Relaxed crystal structures

MnCu4O2 (R-3), relaxed in r2SCAN:
{"group": "R-3", "cell": {"a": 5.116, "c": 30.108}, "sites": [["Mn", "3a", 0, 0, 0], ["Mn", "6c", 0, 0, 0.3333], ["O", "18f", 0.3653, 0.0001, 0.0347], ["Cu", "6c", 0, 0, 0.1016], ["Cu", "18f", 0.4862, 0.0002, 0.0989], ["Cu", "3b", 0, 0, 0.5], ["Cu", "9d", 0.5, 0, 0.5]]}

Cu2MnN2 (R-3m), relaxed in r2SCAN:
{"group": "R-3m", "cell": {"a": 2.797, "c": 23.296}, "sites": [["Mn", "3a", 0, 0, 0], ["N", "6c", 0, 0, 0.2876], ["Cu", "6c", 0, 0, 0.2073]]}

Sr2MnCu2N (Cmmm), relaxed in r2SCAN:
{"group": "Cmmm", "cell": {"a": 4.131, "b": 14.977, "c": 3.855}, "sites": [["Mn", "2a", 0, 0, 0], ["N", "2d", 0, 0, 0.5], ["Cu", "4i", 0, 0.2102, 0], ["Sr", "4j", 0, 0.3817, 0.5]]}

BaCu3MnN3 (P-6m2), relaxed in r2SCAN:
{"group": "P-6m2", "cell": {"a": 6.122, "c": 3.65}, "sites": [["Ba", "1a", 0, 0, 0], ["Mn", "1c", "1/3", "2/3", 0], ["N", "3j", 0.4988, 0.5012, 0], ["Cu", "3k", 0.525, 0.475, 0.5]]}

MnCu2P2 (P-3m1), relaxed in r2SCAN:
{"group": "P-3m1", "cell": {"a": 3.764, "c": 5.856}, "sites": [["Mn", "1a", 0, 0, 0], ["P", "2d", "1/3", "2/3", 0.2346], ["Cu", "2d", "1/3", "2/3", 0.6345]]}

MnCu3P2 (R-3m), relaxed in r2SCAN:
{"group": "R-3m", "cell": {"a": 3.77, "c": 21.94}, "sites": [["Mn", "3a", 0, 0, 0], ["P", "6c", 0, 0, 0.3993], ["Cu", "6c", 0, 0, 0.2386], ["Cu", "3b", 0, 0, 0.5]]}

SrCu2MnN2 (P4/nmm), relaxed in r2SCAN:
{"group": "P4/nmm", "origin": 2, "cell": {"a": 3.773, "c": 11.561}, "sites": [["N", "2a", 0.75, 0.25, 0], ["Mn", "2c", 0.25, 0.25, 0.0522], ["N", "2c", 0.25, 0.25, 0.212], ["Sr", "2c", 0.25, 0.25, 0.7809], ["Cu", "2c", 0.25, 0.25, 0.3701], ["Cu", "2b", 0.75, 0.25, 0.5]]}
